Relaxed structures from a DFT study of F on O's site in a stack of monoclinic HfO2(001) between Ti3AlC(001) electrodes

They can include metastable forms and reference structures, such as a clean host or a free molecule. Learned potentials proposed many of the starting structures, and made any amorphous part.

A periodic cell (Al24C16FHf60O119Ti56, net moment 0.7 μB), relaxed in r2SCAN:
276
Lattice="11.465 0 0 0.1213 11.555 0 -0.1703 -0.0264 27.0617" pbc="T T T"
Al 5.263 0.044 0.018
Ti 5.616 3.126 0.011
Ti 2.593 6.08 0.04
Al 8.377 8.852 0.025
Al 10.999 0.041 0.062
Al 8.284 3.095 0.227
Al 5.439 5.8 0.213
Al 2.541 8.823 0.173
Ti 1.074 1.594 1.839
Ti 6.868 10.236 1.849
Ti 3.907 1.583 1.872
Ti 1.107 4.436 1.891
Ti 9.724 7.324 1.937
C 2.458 0.131 1.976
Ti 6.751 1.535 2.024
Ti 3.922 4.415 2.038
Ti 6.905 7.381 1.992
C 5.428 8.777 1.993
C 11.166 8.783 2.028
Ti 9.711 10.205 1.994
Ti 4.035 10.251 2.011
C 8.204 0.119 2.055
Ti 9.669 1.549 2.056
C 5.372 3.008 2.108
C 11.106 3.005 2.055
Ti 9.734 4.489 2.122
C 2.537 5.891 2.108
C 8.278 5.895 2.062
Ti 1.075 7.294 2.054
Ti 4.003 7.317 2.123
Ti 1.125 10.247 2.074
Ti 6.826 4.463 2.232
Al 5.332 0.122 4.137
Ti 8.117 0.064 4.139
Al 11.068 0.142 4.109
Ti 2.526 0.227 4.083
Al 2.506 3.003 4.145
Ti 11.087 8.703 4.128
Al 2.572 8.781 4.116
Al 8.29 8.79 4.126
Ti 5.514 8.869 4.103
Ti 5.294 2.918 4.198
Al 8.253 2.988 4.174
Ti 11.208 3.044 4.154
Ti 2.463 5.793 4.182
Al 5.399 5.9 4.179
Al 11.14 5.877 4.179
Ti 8.338 5.979 4.188
Ti 1.136 10.228 6.069
C 2.471 0.121 6.175
C 8.21 0.118 6.25
Ti 9.649 1.563 6.195
Ti 6.83 4.44 6.207
Ti 3.981 7.35 6.184
C 5.428 8.79 6.177
C 11.155 8.779 6.237
Ti 9.714 10.201 6.169
Ti 4.043 10.269 6.235
Ti 6.761 1.517 6.347
Ti 1.094 1.599 6.284
C 5.385 2.99 6.305
C 11.105 3.01 6.254
Ti 3.938 4.428 6.293
Ti 9.705 4.463 6.324
C 2.548 5.898 6.287
C 8.269 5.894 6.302
Ti 1.072 7.296 6.268
Ti 6.885 7.375 6.263
Ti 3.926 1.551 6.404
Ti 1.107 4.442 6.437
Ti 9.714 7.334 6.391
Ti 6.852 10.253 6.36
Al 11.034 0.044 8.074
Al 2.512 8.873 8.056
Al 5.42 5.863 8.172
Ti 2.245 -0.008 8.277
Al 8.262 2.982 8.271
Al 2.595 3.093 8.298
Al 11.124 5.863 8.273
Ti 5.377 8.633 8.257
Al 8.347 8.891 8.27
Ti 11.272 8.989 8.327
Al 5.29 0.077 8.358
Ti 8.28 0.115 8.399
Ti 11.114 2.756 8.38
Ti 5.376 3.18 8.403
Ti 8.173 5.739 8.438
Ti 2.629 6.164 8.425
O 3.574 3.198 9.923
O 2.434 0.683 10.031
O 11.025 6.037 10.065
O 5.595 8.312 10.155
O 0.238 2.32 10.338
O 5.228 11.463 10.29
O 8.045 0.423 10.357
O 8.342 5.791 10.501
O 2.66 6.734 10.462
F 10.692 8.863 10.461
Hf 10.995 4.091 10.926
Hf 6.494 6.621 10.859
Hf 4.007 1.534 11.013
Hf 1.883 8.507 10.959
Hf 9.007 10.297 11.073
Hf 0.789 0.571 11.225
Hf 7.828 2.313 11.19
Hf 3.25 4.942 11.185
Hf 9.874 7.075 11.328
O 5.846 2.417 11.442
O 8.041 8.028 11.397
Hf 5.477 9.833 11.43
O 1.291 4.6 11.722
O 3.517 9.402 11.687
O 10.446 11.529 11.732
O 5.163 5.43 12.027
O 9.646 3.036 12.121
O 0.509 7.581 12.278
O 2.714 0.751 12.441
O 7.358 10.212 12.355
O 3.595 3.156 12.543
O 1.253 10.118 12.483
O 10.377 5.511 12.572
O 5.872 7.904 12.661
O 8.08 1.085 12.824
O 7.391 3.867 12.857
O 9.715 8.694 12.926
O 0.47 1.606 13.034
O 2.889 6.063 13.107
O 5.083 10.875 13.192
Hf 5.464 3.562 13.378
Hf 9.989 1.169 13.529
Hf 0.888 5.817 13.489
Hf 7.72 8.279 13.546
Hf 3.076 10.466 13.548
Hf 9.045 4.465 13.816
Hf 4.557 6.852 13.893
Hf 0.012 9.123 13.874
Hf 6.781 -0.002 13.993
Hf 2.235 2.224 13.961
O 8.186 6.375 14.094
O 5.813 1.784 14.272
O 1.286 4.001 14.31
O 3.594 8.625 14.284
O 10.585 10.948 14.353
O 9.984 2.847 14.834
O 5.466 5.145 14.782
O 0.928 7.451 14.883
O 7.785 9.81 14.927
O 3.101 0.517 14.975
O 10.814 5.412 15.147
O 3.86 3.111 15.182
O 6.277 7.733 15.208
O 1.667 10.024 15.174
O 8.497 0.751 15.257
O 8.028 4.231 15.634
O 10.359 8.784 15.667
O 1.13 1.896 15.753
O 3.584 6.566 15.783
O 5.888 11.224 15.824
Hf 4.769 1.445 16.144
Hf 0.224 3.734 16.112
Hf 7.14 6.039 16.092
Hf 2.588 8.335 16.142
Hf 9.507 10.631 16.157
Hf 8.538 2.43 16.524
Hf 3.965 4.722 16.531
Hf 10.887 7.02 16.526
Hf 1.641 0.102 16.588
Hf 6.312 9.37 16.583
O 6.529 2.158 16.899
O 1.959 4.467 16.894
O 8.864 6.7 16.913
O 4.307 9.101 16.911
O 11.229 11.3 16.968
O 10.416 2.703 17.463
O 5.876 5.035 17.469
O 1.313 7.313 17.508
O 8.219 9.636 17.538
O 3.538 0.398 17.558
O 8.835 0.554 17.806
O 4.259 2.858 17.778
O 11.167 5.174 17.79
O 6.616 7.486 17.804
O 2.055 9.778 17.833
O 8.161 3.519 18.319
O 10.509 8.099 18.344
O 1.266 1.115 18.403
O 3.619 5.687 18.425
O 5.949 10.338 18.435
Hf 6.163 3.152 18.729
Hf 10.718 0.826 18.758
Hf 1.606 5.443 18.758
Hf 8.502 7.776 18.772
Hf 3.942 10.073 18.797
Hf 3.01 1.815 19.192
Hf 9.882 4.176 19.154
Hf 5.349 6.468 19.182
Hf 0.764 8.749 19.192
Hf 7.694 11.082 19.191
O 6.647 1.35 19.539
O 2.007 3.584 19.506
O 4.352 8.231 19.541
O 11.36 10.583 19.62
O 9.054 6.025 19.658
O 10.765 2.498 20.039
O 6.271 4.776 20.144
O 1.668 7.078 20.12
O 3.903 0.135 20.156
O 8.582 9.395 20.159
O 4.692 2.735 20.35
O 9.261 0.398 20.385
O 0.138 5.024 20.442
O 7.022 7.348 20.413
O 2.466 9.641 20.538
O 8.781 3.843 20.939
O 11.145 8.409 21.003
O 6.651 10.806 21.016
O 1.962 1.48 21.072
O 4.362 6.172 21.051
Hf 5.537 1.012 21.346
Hf 1.002 3.305 21.343
Hf 7.923 5.657 21.436
Hf 3.404 7.943 21.437
Hf 10.298 10.283 21.413
Hf 9.237 2.046 21.728
Hf 4.853 4.326 21.793
Hf 0.232 6.638 21.819
Hf 7.106 8.993 21.835
Hf 2.47 11.225 21.927
O 2.8 3.948 22.116
O 7.283 1.632 22.237
O 5.093 8.733 22.209
O 0.515 10.891 22.386
O 11.134 2.275 22.51
O 9.729 5.968 22.493
O 2.103 6.859 22.663
O 4.243 0.036 22.787
O 6.679 4.646 22.819
O 9.067 9.227 22.768
O 5.033 2.458 22.897
O 9.562 0.23 22.955
O 7.428 7.197 22.972
O 0.534 4.727 23.132
O 2.845 9.342 23.292
O 8.855 3.15 23.573
O 11.324 7.765 23.605
O 4.431 5.312 23.665
O 6.78 10.079 23.677
O 1.938 0.721 23.863
Hf 2.48 4.879 23.929
Hf -0.069 0.851 23.981
Hf 6.974 2.537 24.099
Hf 9.316 7.38 24.057
Hf 4.8 9.789 24.119
Hf 3.771 1.592 24.327
Hf 10.298 4.309 24.292
Hf 6.136 6.176 24.427
Hf 8.643 10.673 24.385
Hf 1.611 8.15 24.5
O 5.333 7.978 24.871
O 7.616 0.815 24.973
O 2.648 3.21 25.026
O 8.182 5.953 25.003
O 11.123 2.604 25.057
O 2.248 6.403 25.174
O 5.348 2.383 25.314
O 10.565 11.238 25.323
O 9.031 8.857 25.419
O 4.292 11.461 25.418
Ti 5.173 8.499 26.908
Ti 2.519 11.448 26.941
Ti 7.908 0.369 27.006
Al 2.407 3.039 26.959
Ti 10.872 3.029 26.966
Ti 7.99 5.685 26.974
Al 10.891 5.825 26.958
Ti 11.033 8.729 26.986

A periodic cell (Al24C16FHf60O119Ti56, net moment 0.2 μB), relaxed in r2SCAN:
276
Lattice="11.465 0 0 0.1213 11.555 0 -0.1703 -0.0264 27.0617" pbc="T T T"
Al 5.29 0.038 0.01
Al 11.027 0.038 0.047
Ti 5.642 3.115 0.004
Ti 2.622 6.073 0.037
Al 8.403 8.841 0.018
Al 8.31 3.096 0.228
Al 5.469 5.791 0.212
Al 2.572 8.812 0.173
Ti 1.102 1.584 1.831
Ti 6.9 10.225 1.838
Ti 3.937 1.578 1.865
Ti 1.14 4.427 1.887
Ti 9.751 7.316 1.932
C 2.49 0.124 1.965
C 8.234 0.111 2.037
Ti 6.782 1.528 2.02
Ti 3.954 4.407 2.033
Ti 6.936 7.369 1.985
C 5.462 8.768 1.995
C 11.198 8.774 2.004
Ti 4.069 10.242 2.014
Ti 9.743 10.198 1.977
Ti 9.698 1.544 2.051
C 5.404 3 2.103
C 11.138 2.999 2.053
Ti 9.762 4.481 2.135
C 2.57 5.883 2.105
C 8.31 5.888 2.079
Ti 1.107 7.284 2.051
Ti 4.041 7.304 2.128
Ti 1.158 10.239 2.072
Ti 6.857 4.456 2.232
Ti 8.153 0.033 4.12
Al 5.373 0.11 4.127
Al 11.1 0.135 4.091
Ti 2.565 0.225 4.075
Al 2.543 2.992 4.14
Ti 11.113 8.703 4.097
Al 2.613 8.768 4.107
Al 8.325 8.769 4.125
Ti 5.565 8.853 4.106
Ti 5.321 2.911 4.193
Al 8.282 2.976 4.175
Ti 11.255 3.038 4.15
Ti 2.504 5.769 4.181
Al 5.445 5.891 4.186
Al 11.177 5.877 4.172
Ti 8.368 5.973 4.221
Ti 1.176 10.236 6.024
C 2.515 0.114 6.175
C 8.243 0.093 6.213
Ti 9.695 1.534 6.167
Ti 6.883 4.43 6.226
Ti 4.033 7.33 6.163
C 5.476 8.773 6.191
C 11.202 8.773 6.185
Ti 9.74 10.174 6.169
Ti 4.104 10.272 6.208
Ti 6.775 1.477 6.328
Ti 1.135 1.594 6.285
C 5.432 2.984 6.299
C 11.137 2.994 6.251
Ti 3.97 4.41 6.299
Ti 9.77 4.48 6.28
C 2.583 5.888 6.285
Ti 1.117 7.287 6.251
Ti 6.944 7.368 6.318
Ti 3.965 1.546 6.403
C 8.306 5.888 6.415
Ti 9.746 7.338 6.382
Ti 6.923 10.202 6.408
Ti 1.139 4.432 6.464
Al 2.602 8.876 8.009
Al 11.077 0.021 8.068
Al 8.316 2.943 8.116
Al 5.47 5.864 8.155
Ti 11.363 8.946 8.245
Ti 8.317 0.155 8.34
Al 2.613 3.053 8.307
Al 11.133 5.876 8.271
Ti 5.404 8.613 8.28
Ti 2.416 11.532 8.283
Al 5.337 0.06 8.38
Ti 11.159 2.746 8.386
Ti 5.376 3.188 8.39
Ti 2.7 6.163 8.417
Al 8.442 8.841 8.456
Ti 8.401 5.588 8.647
O 3.568 3.22 9.921
O 10.232 5.855 9.933
O 2.469 0.712 10.019
F 11.479 8.027 10.008
O 8.09 0.938 10.092
O 5.814 8.301 10.133
O 0.301 2.439 10.318
O 5.292 11.462 10.319
O 2.687 6.752 10.44
O 7.672 4.853 10.681
Hf 10.924 4.169 10.949
Hf 1.91 8.538 10.911
Hf 4.05 1.551 11.02
Hf 6.531 6.484 10.953
Hf 7.785 2.773 11.153
Hf 3.231 4.954 11.238
Hf 8.934 10.86 11.169
Hf 0.847 0.664 11.271
O 5.814 2.532 11.437
Hf 9.953 7.409 11.427
Hf 5.506 9.768 11.431
O 10.356 0.443 11.638
O 1.228 4.74 11.651
O 3.549 9.383 11.677
O 10.187 9.398 11.654
O 5.131 5.371 12.129
O 9.639 3.114 12.174
O 0.602 7.63 12.315
O 7.408 10.019 12.33
O 2.765 0.783 12.447
O 1.263 10.208 12.4
O 3.537 3.183 12.544
O 10.376 5.565 12.55
O 8.06 0.932 12.623
O 5.866 7.815 12.621
O 0.499 1.633 13.105
O 7.391 3.686 13.13
O 2.864 6.054 13.117
O 5.112 10.809 13.196
Hf 9.936 1.286 13.497
Hf 5.411 3.549 13.454
Hf 0.832 5.873 13.51
O 9.692 7.95 13.495
Hf 3.057 10.467 13.526
Hf 7.688 8.136 13.619
Hf 11.332 9.165 13.745
Hf 9.06 4.551 13.881
Hf 4.531 6.836 13.915
Hf 2.24 2.255 13.989
Hf 6.905 11.509 13.959
O 5.742 1.7 14.229
O 7.918 6.205 14.199
O 10.402 10.947 14.18
O 1.263 4.036 14.299
O 3.565 8.62 14.261
O 9.999 2.889 14.861
O 5.412 5.132 14.864
O 0.893 7.477 14.89
O 7.782 9.79 14.932
O 3.094 0.513 14.973
O 10.772 5.445 15.146
O 1.624 10.06 15.106
O 8.448 0.825 15.183
O 3.878 3.115 15.177
O 6.208 7.738 15.227
O 1.176 1.953 15.8
O 8.101 4.269 15.777
O 3.541 6.581 15.8
O 10.493 8.947 15.771
O 5.909 11.223 15.831
Hf 4.763 1.421 16.134
Hf 0.201 3.762 16.11
Hf 7.1 6.023 16.139
Hf 2.528 8.356 16.098
Hf 9.462 10.665 16.116
Hf 8.524 2.438 16.535
Hf 3.942 4.734 16.548
Hf 10.863 7.092 16.495
Hf 1.621 0.108 16.557
Hf 6.286 9.367 16.58
O 6.503 2.193 16.877
O 1.939 4.495 16.891
O 8.834 6.811 16.863
O 4.267 9.127 16.891
O 11.188 11.433 16.869
O 10.408 2.721 17.481
O 5.843 5.022 17.524
O 1.292 7.329 17.512
O 8.202 9.655 17.536
O 3.526 0.394 17.555
O 8.798 0.562 17.777
O 4.226 2.853 17.773
O 11.135 5.195 17.777
O 6.583 7.486 17.819
O 2.006 9.797 17.799
O 1.253 1.084 18.418
O 8.143 3.467 18.379
O 3.593 5.693 18.444
O 10.492 8.074 18.371
O 5.923 10.322 18.445
Hf 10.7 0.846 18.722
Hf 6.134 3.155 18.727
Hf 1.574 5.461 18.743
Hf 8.485 7.791 18.758
Hf 3.911 10.078 18.768
Hf 9.87 4.179 19.144
Hf 2.988 1.818 19.176
Hf 5.326 6.471 19.193
Hf 0.749 8.752 19.173
Hf 7.674 11.084 19.172
O 6.596 1.331 19.515
O 1.972 3.585 19.489
O 4.32 8.234 19.534
O 9.001 6.015 19.625
O 11.307 10.576 19.566
O 10.755 2.497 20.043
O 1.654 7.085 20.127
O 3.877 0.136 20.157
O 6.259 4.776 20.167
O 8.565 9.402 20.155
O 4.672 2.743 20.348
O 9.236 0.413 20.362
O 0.115 5.038 20.435
O 7.004 7.358 20.421
O 2.438 9.651 20.52
O 8.793 3.861 20.958
O 11.14 8.425 21.007
O 6.643 10.812 21.018
O 1.956 1.498 21.082
O 4.354 6.184 21.07
Hf 5.519 1.011 21.329
Hf 0.989 3.316 21.327
Hf 7.908 5.66 21.423
Hf 3.385 7.953 21.423
Hf 10.279 10.29 21.38
Hf 9.232 2.051 21.708
Hf 4.845 4.329 21.791
Hf 0.224 6.649 21.808
Hf 7.093 8.997 21.82
Hf 2.467 11.235 21.904
O 2.789 3.966 22.104
O 7.27 1.65 22.215
O 5.076 8.747 22.204
O 0.502 10.921 22.347
O 11.12 2.299 22.516
O 9.719 5.992 22.476
O 2.095 6.864 22.669
O 4.235 0.036 22.785
O 6.676 4.643 22.832
O 9.056 9.23 22.755
O 9.551 0.233 22.935
O 5.019 2.459 22.893
O 7.413 7.201 22.975
O 0.526 4.738 23.129
O 2.829 9.345 23.285
O 8.85 3.145 23.579
O 11.318 7.771 23.61
O 4.428 5.311 23.673
O 6.771 10.082 23.677
O 1.933 0.715 23.866
Hf 2.474 4.881 23.917
Hf -0.074 0.849 23.953
Hf 9.304 7.388 24.035
Hf 6.966 2.54 24.073
Hf 4.792 9.787 24.104
Hf 3.768 1.587 24.322
Hf 10.304 4.286 24.285
Hf 6.137 6.176 24.422
Hf 8.638 10.676 24.365
Hf 1.612 8.141 24.489
O 5.334 7.982 24.873
O 7.62 0.819 24.963
O 2.653 3.213 25.022
O 8.186 5.964 25.008
O 11.137 2.597 25.059
O 2.254 6.398 25.177
O 5.353 2.375 25.31
O 10.565 11.25 25.311
O 9.036 8.863 25.405
O 4.297 11.455 25.417
Ti 5.195 8.493 26.91
Ti 2.55 11.434 26.931
Ti 7.936 0.372 26.99
Al 2.428 3.035 26.951
Ti 10.893 3.023 26.966
Ti 8.019 5.683 26.976
Al 10.915 5.814 26.956
Ti 11.063 8.724 26.975
